Relaxed structures from a DFT study of these cases:
- Mo(CO)6 adsorbed on a full inhibitor layer of methanesulfonic acid (bound by MeSO3H + OH* → CH3SO3* + H2O; 3.6 per nm²) on amorphous Al2O3 with 7.2 OH per nm²
- the reaction [CH3O3S]* + Mo(CO)6 → [CH3O3S]Mo(CO)5* + CO at a full inhibitor layer of methanesulfonic acid (bound by MeSO3H + OH* → CH3SO3* + H2O; 3.6 per nm²) on amorphous Al2O3 with 7.2 OH per nm²
- the reaction Mo(CO)6 → Mo(CO)5* + CO at a full inhibitor layer of methanesulfonic acid (bound by MeSO3H + OH* → CH3SO3* + H2O; 3.6 per nm²) on amorphous Al2O3 with 7.2 OH per nm²
- Mo(CO)6 adsorbed on a full inhibitor layer of methanesulfonic acid (bound by MeSO3H + OH* → CH3SO3* + H2O; 3.6 per nm²), less one molecule per cell, on amorphous Al2O3 with 7.2 OH per nm²
- the reaction [CH3O3S]* + Mo(CO)6 → [CH3O3S]Mo(CO)5* + CO at a full inhibitor layer of methanesulfonic acid (bound by MeSO3H + OH* → CH3SO3* + H2O; 3.6 per nm²), less one molecule per cell, on amorphous Al2O3 with 7.2 OH per nm²
- the reaction Mo(CO)6 → Mo(CO)5* + CO at a full inhibitor layer of methanesulfonic acid (bound by MeSO3H + OH* → CH3SO3* + H2O; 3.6 per nm²), less one molecule per cell, on amorphous Al2O3 with 7.2 OH per nm²

They can include metastable forms and reference structures, such as a clean host or a free molecule. Learned potentials proposed many of the starting structures, and made any amorphous part.

A slab (Al36C10H22MoO75S4), relaxed in r2SCAN+rVV10 with the first 52 atoms held:
148
Lattice="10.3634 0 0 -0.0736 10.699 0 0 0 32.5" pbc="T T F"
H 0.559 4.656 6
H 9.607 0.713 6.199
H 5.632 10.403 6.731
O 0.467 5.129 6.829
O 9.748 10.666 6.761
H 9.216 6.821 7.071
O 5.081 10.394 7.52
H 5.85 3.325 7.611
H 1.074 0.032 7.696
O 8.667 6.339 7.703
O 9.895 2.857 7.856
O 7.309 9.059 7.923
O 7.394 1.112 8.008
O 5.21 2.731 8.013
O 2.407 3.369 8.13
Al 9.449 4.684 8.081
Al 1.776 5.05 8.104
O 2.843 6.349 8.106
Al 8.641 10.293 8.097
O 1.708 0.529 8.281
Al 1.059 2.227 8.485
Al 5.694 1.061 8.626
O 7.882 4.029 8.639
O 9.609 8.793 8.656
Al 8.473 2.212 8.85
Al 5.698 9.097 8.78
Al 8.071 7.672 8.858
O 3.776 9.044 9.201
Al 3.864 3.176 9.336
O 0.419 4.942 9.326
O 9.387 0.712 9.424
Al 3.141 7.388 9.432
O 4.031 1.361 9.509
O 6.329 7.542 9.528
Al 2.936 10.63 9.5
O 5.972 10.427 9.972
Al 6.879 4.149 10.114
O 0.801 2.328 10.245
O 5.134 4.168 10.174
Al 10.305 8.272 10.16
O 1.593 7.613 10.329
O 9.011 7.104 10.36
O 7.605 2.534 10.503
O 2.728 4.054 10.619
Al 0.226 0.58 10.739
O 4.096 6.629 10.674
Al 0.954 4.024 10.781
O 1.936 10.629 10.955
O 7.274 5.504 11.122
Al 5.875 6.843 11.183
O 9.971 9.604 11.252
Al 4.009 4.947 11.604
Al 5.9 10.093 11.64
Al 8.89 5.928 11.709
O 10.055 4.551 11.932
Al 8.044 1.85 12.081
Al 2.003 7.263 12.076
O 9.733 1.287 12.2
O 6.391 8.441 12.207
O 4.418 10.543 12.543
O 6.872 0.6 12.558
O 2.475 5.63 12.575
O 5.218 5.99 12.632
O 0.334 7.467 12.691
Al 2.57 10.436 12.682
O 4.496 3.601 12.751
Al 10.11 9.145 12.916
O 2.788 8.526 13.117
O 7.661 3.164 13.164
O 2.321 1.468 13.32
O 8.63 5.983 13.481
O 0.931 10.244 13.528
Al 0.378 1.242 13.72
Al 6.047 3.445 13.746
Al 3.565 2.552 13.792
Al 9.565 4.379 13.842
Al 5.57 0.383 13.947
Al 7.089 8.434 13.917
O 8.835 8.619 13.978
O 0.048 2.877 14.317
Al 2.196 5.287 14.287
Al 5.117 6.16 14.341
O 5.165 2.006 14.444
O 0.524 5.494 14.547
Al 9.874 7.005 14.457
O 6.665 9.984 14.746
O 2.808 3.736 14.891
O 5.956 4.721 14.934
O 3.415 6.495 14.901
O 6.408 7.176 14.906
Al 2.632 8.102 14.858
O 9.462 0.743 14.961
O 4.022 10.427 15.005
O 0.905 8.014 15.253
O 8.578 4.163 15.417
Al 9.155 2.491 15.641
Al 7.472 5.57 15.641
H 2.306 3.524 15.737
Al 7.998 10.692 15.686
O 8.843 6.748 15.938
H 0.675 8.529 16.065
O 7.574 1.637 16.165
H 1.878 0.591 16.449
O 3.177 8.819 16.443
S 3.862 10.159 16.474
H 4.654 3.889 16.813
H 8.982 7.062 16.849
H 7.11 2.069 16.915
H 3.279 1.608 16.984
C 2.785 0.638 17.051
O 8.27 9.648 17.081
O 10.048 2.331 17.206
O 1.703 3.686 17.18
O 5.048 10.198 17.257
O 6.892 5.544 17.366
O 0.322 9.551 17.377
O 1.821 6.666 17.722
C 4.656 4.296 17.822
H 9.752 5.097 17.814
H 4.149 5.258 17.838
S 0.651 3.139 18.041
S 9.407 9.259 18.012
H 2.543 0.426 18.09
O 6.99 3.228 18.148
S 6.332 4.517 18.327
O 9.226 7.887 18.419
H 4.185 3.613 18.526
C 10.068 4.484 18.656
C 2.267 6.938 18.741
H 9.445 0.642 19.073
O 1.119 2.34 19.137
H 9.207 4.072 19.181
H 0.334 5.052 19.336
O 5.922 8.059 19.358
C 9.21 10.315 19.397
O 6.35 5.041 19.661
C 4.91 7.752 19.778
H 8.204 10.163 19.784
H 9.958 10.03 20.134
O 2.361 10.45 20.306
C 2.611 9.335 20.391
Mo 3.038 7.356 20.585
C 3.448 5.348 20.883
O 3.628 4.241 21.083
C 1.17 7.106 21.385
O 0.121 6.997 21.823
C 3.814 7.72 22.46
O 4.239 7.922 23.498

A slab (Al36C10H22MoO75S4), relaxed in r2SCAN+rVV10 with the first 52 atoms held:
148
Lattice="10.3634 0 0 -0.0736 10.699 0 0 0 32.5" pbc="T T F"
H 0.559 4.656 6
H 9.607 0.713 6.199
H 5.632 10.403 6.731
O 0.467 5.129 6.829
O 9.748 10.666 6.761
H 9.216 6.821 7.071
O 5.081 10.394 7.52
H 5.85 3.325 7.611
H 1.074 0.032 7.696
O 8.667 6.339 7.703
O 9.895 2.857 7.856
O 7.309 9.059 7.923
O 7.394 1.112 8.008
O 5.21 2.731 8.013
O 2.407 3.369 8.13
Al 9.449 4.684 8.081
Al 1.776 5.05 8.104
O 2.843 6.349 8.106
Al 8.641 10.293 8.097
O 1.708 0.529 8.281
Al 1.059 2.227 8.485
Al 5.694 1.061 8.626
O 7.882 4.029 8.639
O 9.609 8.793 8.656
Al 8.473 2.212 8.85
Al 5.698 9.097 8.78
Al 8.071 7.672 8.858
O 3.776 9.044 9.201
Al 3.864 3.176 9.336
O 0.419 4.942 9.326
O 9.387 0.712 9.424
Al 3.141 7.388 9.432
O 4.031 1.361 9.509
O 6.329 7.542 9.528
Al 2.936 10.63 9.5
O 5.972 10.427 9.972
Al 6.879 4.149 10.114
O 0.801 2.328 10.245
O 5.134 4.168 10.174
Al 10.305 8.272 10.16
O 1.593 7.613 10.329
O 9.011 7.104 10.36
O 7.605 2.534 10.503
O 2.728 4.054 10.619
Al 0.226 0.58 10.739
O 4.096 6.629 10.674
Al 0.954 4.024 10.781
O 1.936 10.629 10.955
O 7.274 5.504 11.122
Al 5.875 6.843 11.183
O 9.971 9.604 11.252
Al 4.009 4.947 11.604
Al 5.902 10.092 11.641
Al 8.889 5.928 11.709
O 10.054 4.55 11.929
Al 8.043 1.85 12.081
Al 2.001 7.264 12.076
O 9.732 1.283 12.202
O 6.393 8.443 12.211
O 4.417 10.539 12.544
O 6.871 0.601 12.558
O 2.474 5.631 12.57
O 5.215 5.994 12.637
O 4.503 3.599 12.741
O 0.334 7.469 12.693
Al 2.568 10.436 12.685
Al 10.106 9.146 12.917
O 2.785 8.527 13.117
O 7.664 3.169 13.159
O 2.322 1.468 13.31
O 8.631 5.981 13.479
O 0.929 10.24 13.537
Al 0.377 1.241 13.721
Al 6.051 3.453 13.742
Al 3.571 2.549 13.781
Al 9.567 4.373 13.831
Al 5.562 0.388 13.944
Al 7.087 8.44 13.925
O 8.834 8.62 13.981
O 0.059 2.876 14.312
Al 2.197 5.281 14.279
O 5.174 2.014 14.437
Al 5.116 6.163 14.35
O 0.525 5.489 14.541
Al 9.872 7 14.455
O 6.655 9.996 14.752
O 2.825 3.738 14.875
O 5.957 4.722 14.939
O 3.408 6.494 14.903
O 6.411 7.177 14.909
Al 2.621 8.097 14.855
O 9.456 0.752 14.97
O 3.979 10.484 15.004
O 0.903 7.982 15.273
O 8.59 4.16 15.403
Al 7.479 5.557 15.637
Al 8.055 0.018 15.697
Al 9.178 2.501 15.653
H 2.35 3.536 15.743
O 8.841 6.745 15.937
H 0.654 8.541 16.055
O 7.596 1.661 16.21
O 3.149 8.844 16.423
H 1.837 0.606 16.517
S 3.83 10.184 16.466
H 8.961 7.076 16.844
H 7.184 2.075 17.001
H 4.772 3.703 16.952
C 2.749 0.622 17.112
H 3.231 1.599 17.112
O 8.214 9.674 17.1
O 10.109 2.392 17.203
O 1.787 3.722 17.163
O 5.031 10.233 17.227
O 0.271 9.549 17.311
O 6.98 5.45 17.374
H 9.803 5.131 17.712
C 4.782 4.155 17.943
H 4.227 5.09 17.933
O 5.121 7.415 17.872
S 0.717 3.206 18.026
S 9.378 9.282 17.998
H 2.515 0.327 18.134
O 7.157 3.189 18.276
S 6.461 4.464 18.394
O 9.183 7.918 18.426
C 10.178 4.602 18.587
H 4.368 3.479 18.691
H 9.447 0.689 19.009
C 5.122 7.781 18.953
O 1.168 2.423 19.14
H 9.356 4.254 19.21
H 0.498 5.229 19.156
C 9.256 10.366 19.368
O 6.489 5.07 19.695
H 8.28 10.217 19.825
O 5.884 0.679 20.043
H 10.056 10.108 20.058
O 1.986 9.252 20.246
C 5.536 10.312 20.352
C 3.06 8.946 20.506
Mo 4.983 8.415 20.893
C 6.949 7.836 21.213
C 4.352 6.517 21.407
O 8.028 7.524 21.399
O 3.971 5.477 21.672
C 4.805 9.025 22.849
O 4.69 9.363 23.933

A slab (Al36C10H22MoO75S4), relaxed in r2SCAN+rVV10 with the first 52 atoms held:
148
Lattice="10.3634 0 0 -0.0736 10.699 0 0 0 32.5" pbc="T T F"
H 0.559 4.656 6
H 9.607 0.713 6.199
H 5.632 10.403 6.731
O 0.467 5.129 6.829
O 9.748 10.666 6.761
H 9.216 6.821 7.071
O 5.081 10.394 7.52
H 5.85 3.325 7.611
H 1.074 0.032 7.696
O 8.667 6.339 7.703
O 9.895 2.857 7.856
O 7.309 9.059 7.923
O 7.394 1.112 8.008
O 5.21 2.731 8.013
O 2.407 3.369 8.13
Al 9.449 4.684 8.081
Al 1.776 5.05 8.104
O 2.843 6.349 8.106
Al 8.641 10.293 8.097
O 1.708 0.529 8.281
Al 1.059 2.227 8.485
Al 5.694 1.061 8.626
O 7.882 4.029 8.639
O 9.609 8.793 8.656
Al 8.473 2.212 8.85
Al 5.698 9.097 8.78
Al 8.071 7.672 8.858
O 3.776 9.044 9.201
Al 3.864 3.176 9.336
O 0.419 4.942 9.326
O 9.387 0.712 9.424
Al 3.141 7.388 9.432
O 4.031 1.361 9.509
O 6.329 7.542 9.528
Al 2.936 10.63 9.5
O 5.972 10.427 9.972
Al 6.879 4.149 10.114
O 0.801 2.328 10.245
O 5.134 4.168 10.174
Al 10.305 8.272 10.16
O 1.593 7.613 10.329
O 9.011 7.104 10.36
O 7.605 2.534 10.503
O 2.728 4.054 10.619
Al 0.226 0.58 10.739
O 4.096 6.629 10.674
Al 0.954 4.024 10.781
O 1.936 10.629 10.955
O 7.274 5.504 11.122
Al 5.875 6.843 11.183
O 9.971 9.604 11.252
Al 4.009 4.947 11.604
Al 5.9 10.094 11.641
Al 8.89 5.927 11.709
O 10.054 4.55 11.931
Al 8.045 1.851 12.08
Al 2.003 7.262 12.077
O 9.734 1.287 12.2
O 6.391 8.441 12.207
O 4.418 10.542 12.547
O 6.872 0.603 12.557
O 2.474 5.629 12.575
O 5.218 5.99 12.631
O 0.334 7.466 12.692
Al 2.57 10.436 12.683
O 4.496 3.601 12.75
Al 10.11 9.144 12.917
O 2.788 8.525 13.119
O 7.666 3.167 13.163
O 2.323 1.467 13.32
O 8.629 5.982 13.481
O 0.931 10.243 13.527
Al 0.378 1.242 13.721
Al 6.05 3.448 13.742
Al 3.568 2.55 13.792
Al 9.561 4.376 13.841
Al 5.571 0.385 13.948
Al 7.088 8.433 13.917
O 8.834 8.618 13.977
O 0.048 2.876 14.317
Al 2.194 5.282 14.286
Al 5.116 6.16 14.341
O 5.171 2.01 14.442
O 0.523 5.492 14.546
Al 9.874 7.003 14.457
O 6.665 9.984 14.744
O 2.809 3.733 14.891
O 5.958 4.722 14.932
O 3.413 6.49 14.9
O 6.406 7.176 14.906
Al 2.629 8.096 14.859
O 9.461 0.742 14.959
O 4.025 10.447 15.017
O 0.903 8.013 15.254
O 8.578 4.16 15.419
Al 9.157 2.489 15.643
Al 7.472 5.569 15.642
H 2.31 3.519 15.739
Al 7.998 10.689 15.684
O 8.843 6.746 15.938
H 0.674 8.529 16.065
O 7.578 1.632 16.172
O 3.186 8.813 16.434
H 1.896 0.593 16.491
S 3.875 10.151 16.481
H 4.661 3.878 16.806
H 8.982 7.059 16.849
H 7.113 2.064 16.92
H 3.301 1.59 17.047
C 2.805 0.621 17.091
O 8.272 9.634 17.071
O 10.052 2.327 17.206
O 1.71 3.677 17.182
O 5.066 10.171 17.256
O 6.893 5.543 17.366
O 0.322 9.553 17.381
O 1.828 6.661 17.71
C 4.657 4.292 17.811
H 9.765 5.095 17.813
H 4.149 5.254 17.818
S 0.657 3.131 18.041
S 9.405 9.256 18.01
H 2.565 0.381 18.124
O 6.991 3.228 18.153
S 6.329 4.516 18.326
O 9.23 7.885 18.423
H 4.182 3.614 18.517
C 10.075 4.478 18.655
C 2.256 6.922 18.739
H 9.403 0.647 19.054
O 1.121 2.331 19.138
H 9.211 4.07 19.176
H 0.341 5.043 19.338
O 5.9 8.064 19.428
C 9.189 10.319 19.387
O 6.338 5.043 19.659
C 4.886 7.74 19.829
H 8.187 10.15 19.776
H 9.944 10.058 20.127
C 2.55 9.293 20.421
O 2.281 10.404 20.353
Mo 3.002 7.317 20.598
C 3.432 5.31 20.873
O 3.624 4.204 21.066
C 1.13 7.022 21.372
O 0.076 6.891 21.793
C 3.735 7.665 22.493
O 4.141 7.852 23.542

A slab (Al36C10H22MoO75S4), relaxed in r2SCAN+rVV10 with the first 52 atoms held:
148
Lattice="10.3634 0 0 -0.0736 10.699 0 0 0 32.5" pbc="T T F"
H 0.559 4.656 6
H 9.607 0.713 6.199
H 5.632 10.403 6.731
O 0.467 5.129 6.829
O 9.748 10.666 6.761
H 9.216 6.821 7.071
O 5.081 10.394 7.52
H 5.85 3.325 7.611
H 1.074 0.032 7.696
O 8.667 6.339 7.703
O 9.895 2.857 7.856
O 7.309 9.059 7.923
O 7.394 1.112 8.008
O 5.21 2.731 8.013
O 2.407 3.369 8.13
Al 9.449 4.684 8.081
Al 1.776 5.05 8.104
O 2.843 6.349 8.106
Al 8.641 10.293 8.097
O 1.708 0.529 8.281
Al 1.059 2.227 8.485
Al 5.694 1.061 8.626
O 7.882 4.029 8.639
O 9.609 8.793 8.656
Al 8.473 2.212 8.85
Al 5.698 9.097 8.78
Al 8.071 7.672 8.858
O 3.776 9.044 9.201
Al 3.864 3.176 9.336
O 0.419 4.942 9.326
O 9.387 0.712 9.424
Al 3.141 7.388 9.432
O 4.031 1.361 9.509
O 6.329 7.542 9.528
Al 2.936 10.63 9.5
O 5.972 10.427 9.972
Al 6.879 4.149 10.114
O 0.801 2.328 10.245
O 5.134 4.168 10.174
Al 10.305 8.272 10.16
O 1.593 7.613 10.329
O 9.011 7.104 10.36
O 7.605 2.534 10.503
O 2.728 4.054 10.619
Al 0.226 0.58 10.739
O 4.096 6.629 10.674
Al 0.954 4.024 10.781
O 1.936 10.629 10.955
O 7.274 5.504 11.122
Al 5.875 6.843 11.183
O 9.971 9.604 11.252
Al 4.009 4.947 11.604
Al 8.896 5.91 11.687
Al 5.902 10.109 11.657
O 10.022 4.481 11.914
Al 1.99 7.247 12.05
Al 8.052 1.861 12.094
O 9.765 1.321 12.22
O 6.371 8.467 12.232
O 2.435 5.612 12.538
O 6.899 0.598 12.585
O 5.192 6.013 12.636
O 4.426 10.559 12.597
O 4.563 3.597 12.723
O 0.322 7.445 12.656
Al 2.586 10.428 12.674
Al 10.103 9.137 12.928
O 7.73 3.237 13.138
O 2.726 8.561 13.075
O 2.367 1.514 13.245
O 8.588 5.942 13.426
Al 0.569 1.359 13.598
O 0.881 10.311 13.56
Al 3.639 2.572 13.784
Al 6.101 3.469 13.774
Al 9.378 4.266 13.804
O 8.814 8.573 13.924
Al 5.61 0.387 14
Al 7.071 8.491 13.972
Al 2.131 5.257 14.247
O 5.219 2.023 14.441
Al 5.075 6.169 14.354
Al 9.808 6.915 14.38
O 10.23 2.675 14.481
O 0.434 5.344 14.483
O 2.788 3.728 14.815
O 3.345 6.491 14.827
Al 2.528 8.061 14.787
O 5.937 4.748 14.929
O 6.386 7.186 14.91
O 6.59 9.967 14.878
O 0.833 7.849 15.171
O 4.054 10.5 15.156
O 8.493 4.26 15.434
O 8.017 1.421 15.726
H 2.398 3.44 15.72
Al 7.385 5.651 15.693
Al 9.095 2.696 15.904
O 8.83 6.762 15.942
H 0.644 8.111 16.121
O 2.868 8.852 16.33
Al 7.324 0.037 16.411
O 0.251 0.099 16.389
H 8.716 7.53 16.515
S 3.959 9.861 16.51
O 1.874 2.937 16.979
H 0.409 5.409 16.954
O 5.146 9.238 16.996
H 2.434 0.72 17.065
O 8.506 9.608 17.061
O 6.802 5.622 17.397
S 9.967 9.913 17.381
C 3.347 0.378 17.548
O 9.874 2.875 17.501
O 4.387 5.244 17.505
O 0.267 8.629 17.549
H 4.073 1.183 17.646
O 6.464 0.65 17.832
H 6.433 1.623 17.822
O 5.953 3.383 17.863
C 0.783 5.107 17.933
S 0.876 3.353 17.971
S 5.668 4.801 18.003
H 1.79 5.485 18.117
H 3.065 10.622 18.512
H 0.095 5.43 18.712
C 10.076 0.017 18.936
H 9.43 0.888 18.892
H 0.737 0.346 19.102
O 1.127 2.889 19.298
C 5.797 5.223 19.706
H 9.69 10.014 19.703
H 5.637 6.294 19.804
O 7.947 8.143 19.898
O 3.819 8.557 19.924
C 7.344 9.122 19.915
C 4.644 9.362 19.899
Mo 6.188 0.039 20.076
H 6.788 4.943 20.059
H 5.022 4.675 20.238
C 4.799 1.518 20.35
C 7.619 1.429 20.581
O 4.002 2.309 20.579
O 8.354 2.21 20.984
O 1.433 5.914 21.118
C 2.491 5.551 21.252
C 5.992 10.362 21.993
O 5.931 10.142 23.122

A slab (Al36C9H22MoO74S4), relaxed in r2SCAN+rVV10 with the first 52 atoms held:
146
Lattice="10.3634 0 0 -0.0736 10.699 0 0 0 32.5" pbc="T T F"
H 0.559 4.656 6
H 9.607 0.713 6.199
H 5.632 10.403 6.731
O 0.467 5.129 6.829
O 9.748 10.666 6.761
H 9.216 6.821 7.071
O 5.081 10.394 7.52
H 5.85 3.325 7.611
H 1.074 0.032 7.696
O 8.667 6.339 7.703
O 9.895 2.857 7.856
O 7.309 9.059 7.923
O 7.394 1.112 8.008
O 5.21 2.731 8.013
O 2.407 3.369 8.13
Al 9.449 4.684 8.081
Al 1.776 5.05 8.104
O 2.843 6.349 8.106
Al 8.641 10.293 8.097
O 1.708 0.529 8.281
Al 1.059 2.227 8.485
Al 5.694 1.061 8.626
O 7.882 4.029 8.639
O 9.609 8.793 8.656
Al 8.473 2.212 8.85
Al 5.698 9.097 8.78
Al 8.071 7.672 8.858
O 3.776 9.044 9.201
Al 3.864 3.176 9.336
O 0.419 4.942 9.326
O 9.387 0.712 9.424
Al 3.141 7.388 9.432
O 4.031 1.361 9.509
O 6.329 7.542 9.528
Al 2.936 10.63 9.5
O 5.972 10.427 9.972
Al 6.879 4.149 10.114
O 0.801 2.328 10.245
O 5.134 4.168 10.174
Al 10.305 8.272 10.16
O 1.593 7.613 10.329
O 9.011 7.104 10.36
O 7.605 2.534 10.503
O 2.728 4.054 10.619
Al 0.226 0.58 10.739
O 4.096 6.629 10.674
Al 0.954 4.024 10.781
O 1.936 10.629 10.955
O 7.274 5.504 11.122
Al 5.875 6.843 11.183
O 9.971 9.604 11.252
Al 4.009 4.947 11.604
Al 8.896 5.91 11.688
Al 5.903 10.108 11.656
O 10.022 4.482 11.915
Al 1.989 7.248 12.05
Al 8.052 1.86 12.094
O 9.765 1.321 12.219
O 6.372 8.466 12.233
O 2.433 5.612 12.536
O 6.899 0.598 12.585
O 5.191 6.013 12.636
O 4.426 10.559 12.595
O 4.564 3.595 12.721
O 0.32 7.445 12.656
Al 2.586 10.427 12.673
Al 10.102 9.137 12.929
O 7.731 3.236 13.137
O 2.724 8.562 13.074
O 2.367 1.514 13.243
O 8.588 5.942 13.428
Al 0.57 1.359 13.595
O 0.88 10.312 13.561
Al 3.638 2.572 13.781
Al 6.102 3.467 13.771
Al 9.38 4.266 13.805
O 8.813 8.573 13.926
Al 5.608 0.387 13.997
Al 7.069 8.492 13.974
Al 2.13 5.26 14.245
O 5.217 2.022 14.44
Al 5.075 6.167 14.356
Al 9.809 6.915 14.382
O 10.233 2.674 14.48
O 0.434 5.345 14.486
O 2.789 3.731 14.809
O 3.344 6.495 14.821
Al 2.529 8.065 14.788
O 5.942 4.746 14.924
O 6.386 7.185 14.912
O 6.585 9.968 14.878
O 0.833 7.853 15.17
O 4.048 10.494 15.151
O 8.496 4.258 15.435
O 8.013 1.423 15.718
H 2.396 3.447 15.713
Al 7.387 5.649 15.688
Al 9.097 2.693 15.9
O 8.831 6.76 15.944
H 0.64 8.114 16.119
O 2.871 8.848 16.336
Al 7.312 0.046 16.412
O 0.235 0.095 16.4
H 8.717 7.526 16.518
S 3.954 9.868 16.511
H 2.419 0.723 17.045
O 1.866 2.952 16.973
O 5.144 9.258 17.006
H 0.395 5.423 17.059
O 8.485 9.614 17.075
O 4.373 5.31 17.409
O 6.801 5.614 17.394
S 9.95 9.907 17.389
C 3.331 0.39 17.535
O 9.867 2.862 17.502
O 0.243 8.617 17.544
H 4.053 1.199 17.631
O 6.446 0.685 17.819
H 6.414 1.657 17.794
O 5.865 3.414 17.884
S 0.871 3.323 17.984
S 5.619 4.842 17.971
C 0.771 5.077 18.023
H 1.776 5.451 18.222
H 3.044 10.642 18.502
H 0.082 5.36 18.817
H 9.428 0.87 18.917
C 9.998 10.696 18.949
H 0.734 0.321 19.112
O 1.13 2.805 19.289
C 5.682 5.311 19.667
H 5.559 6.391 19.725
H 9.688 9.988 19.711
O 7.899 8.199 19.947
C 7.313 9.189 19.942
C 4.625 9.448 19.924
O 3.799 8.645 19.956
Mo 6.176 0.12 20.074
H 6.641 5.006 20.079
H 4.863 4.804 20.172
C 4.791 1.606 20.339
C 7.611 1.521 20.538
O 4.003 2.402 20.578
O 8.346 2.317 20.91
C 5.996 10.482 21.999
O 5.937 10.283 23.133

A slab (Al36C10H22MoO75S4), relaxed in r2SCAN+rVV10 with the first 52 atoms held:
148
Lattice="10.3634 0 0 -0.0736 10.699 0 0 0 32.5" pbc="T T F"
H 0.559 4.656 6
H 9.607 0.713 6.199
H 5.632 10.403 6.731
O 0.467 5.129 6.829
O 9.748 10.666 6.761
H 9.216 6.821 7.071
O 5.081 10.394 7.52
H 5.85 3.325 7.611
H 1.074 0.032 7.696
O 8.667 6.339 7.703
O 9.895 2.857 7.856
O 7.309 9.059 7.923
O 7.394 1.112 8.008
O 5.21 2.731 8.013
O 2.407 3.369 8.13
Al 9.449 4.684 8.081
Al 1.776 5.05 8.104
O 2.843 6.349 8.106
Al 8.641 10.293 8.097
O 1.708 0.529 8.281
Al 1.059 2.227 8.485
Al 5.694 1.061 8.626
O 7.882 4.029 8.639
O 9.609 8.793 8.656
Al 8.473 2.212 8.85
Al 5.698 9.097 8.78
Al 8.071 7.672 8.858
O 3.776 9.044 9.201
Al 3.864 3.176 9.336
O 0.419 4.942 9.326
O 9.387 0.712 9.424
Al 3.141 7.388 9.432
O 4.031 1.361 9.509
O 6.329 7.542 9.528
Al 2.936 10.63 9.5
O 5.972 10.427 9.972
Al 6.879 4.149 10.114
O 0.801 2.328 10.245
O 5.134 4.168 10.174
Al 10.305 8.272 10.16
O 1.593 7.613 10.329
O 9.011 7.104 10.36
O 7.605 2.534 10.503
O 2.728 4.054 10.619
Al 0.226 0.58 10.739
O 4.096 6.629 10.674
Al 0.954 4.024 10.781
O 1.936 10.629 10.955
O 7.274 5.504 11.122
Al 5.875 6.843 11.183
O 9.971 9.604 11.252
Al 4.009 4.947 11.604
Al 5.902 10.096 11.645
Al 8.888 5.929 11.705
O 10.052 4.553 11.926
Al 8.052 1.849 12.079
Al 2.008 7.26 12.076
O 9.74 1.279 12.21
O 6.399 8.445 12.208
O 6.873 0.608 12.551
O 2.464 5.619 12.566
O 5.209 5.998 12.627
O 4.422 10.531 12.573
O 4.501 3.597 12.745
O 0.343 7.467 12.698
Al 2.572 10.434 12.688
Al 10.115 9.145 12.913
O 2.791 8.523 13.123
O 7.685 3.175 13.157
O 2.341 1.459 13.341
O 8.631 5.987 13.476
O 0.933 10.239 13.534
Al 0.391 1.243 13.736
Al 6.061 3.453 13.734
Al 3.592 2.544 13.808
Al 9.546 4.37 13.821
Al 7.097 8.44 13.921
Al 5.581 0.38 13.962
O 8.846 8.616 13.976
O 0.052 2.886 14.3
Al 2.191 5.26 14.274
Al 5.111 6.162 14.339
O 5.202 2.01 14.433
Al 9.875 7.005 14.453
O 0.521 5.485 14.558
O 6.702 10.002 14.74
O 2.836 3.735 14.897
O 5.977 4.739 14.899
O 3.401 6.471 14.888
O 6.393 7.194 14.906
Al 2.628 8.079 14.858
O 9.492 0.764 15.006
O 4.081 10.458 15.105
O 0.91 7.984 15.287
O 8.581 4.168 15.409
Al 9.176 2.512 15.648
Al 7.466 5.571 15.622
Al 8.082 0.017 15.704
H 2.491 3.511 15.812
O 8.828 6.756 15.926
H 0.679 8.566 16.056
O 7.62 1.657 16.224
O 3.217 8.749 16.427
S 4.013 10.023 16.541
H 6.908 2.112 16.734
H 2.143 0.606 16.823
H 8.96 7.083 16.833
H 0.05 5.295 17.081
O 8.294 9.653 17.078
O 10.157 2.491 17.171
O 5.252 9.878 17.219
O 2.065 3.353 17.328
O 0.35 9.603 17.342
C 3.08 0.487 17.363
H 3.651 1.415 17.416
O 6.903 5.461 17.35
O 5.866 3.234 17.478
S 0.761 3.286 17.983
S 9.449 9.284 17.993
C 0.154 4.922 18.1
S 6.574 4.268 18.226
H 2.888 0.105 18.365
O 9.292 7.904 18.386
H 9.553 4.895 18.605
H 0.886 5.504 18.656
H 4.558 5.284 18.832
O 7.746 3.806 18.93
H 9.444 0.663 19.078
O 0.794 2.666 19.297
C 5.447 4.972 19.373
C 9.252 10.324 19.389
H 5.931 5.825 19.846
H 8.26 10.151 19.799
H 5.206 4.213 20.113
H 10.016 10.048 20.114
O 4.464 1.645 20.235
C 3.511 2.177 20.596
O 2.778 6.041 20.687
C 2.448 4.951 20.846
Mo 1.825 3.073 21.303
C 7.577 1.991 21.466
O 6.892 2.782 21.88
C 1.16 1.255 21.977
C 0.124 3.947 22.055
O 0.809 0.257 22.416
O 9.578 4.459 22.521
C 2.706 3.315 23.035
O 3.233 3.456 24.049
